Relaxed structures: WOBr2I2

In WOBr2I2, every O atom was replaced by S or Se. Each began in the structure of WOBr2I2, and the atoms and the lattice relaxed within its symmetry.

WOBr2I2 (P1), relaxed in rev-vdW-DF2 (VASP):
12
Lattice="6.7361 -1.8987 -0.1376 0.126 1.9261 6.7429 -0.0012 -7.5955 -0.0303" pbc="T T T"
W 0.041 -7.595 0
O 0.048 -5.696 -0.007
W 0.056 -3.796 -0.009
O 0.052 -1.899 0.009
Br 2.229 -7.61 1.187
Br 2.243 -3.794 1.178
Br 5.575 -1.905 2.078
I 5.471 -5.71 2.206
I 1.374 -5.659 4.337
Br 1.322 -1.866 4.521
I 4.532 -3.742 5.327
I 4.497 0.012 5.399

WSeBr2I2 (P1), relaxed in r2SCAN+rVV10 (VASP):
12
Lattice="6.4678 -2.2419 1.959 1.7667 1.2273 6.2365 -0.4379 -10.1654 2.0392" pbc="T T T"
W -0.088 -4.625 1.24
I 3.998 -2.844 1.735
Br 1.39 -5.768 2.827
Se 6.647 -4.717 3.726
I 2.361 -0.287 4.155
I 4.335 -7.61 4.733
Br 3.373 -3.829 5.743
Br 5.626 -11.05 5.877
I 6.393 -5.432 7.438
W 1.317 -8.519 7.923
Se 7.498 -9.015 8.527
Br 3.711 -8.466 8.505
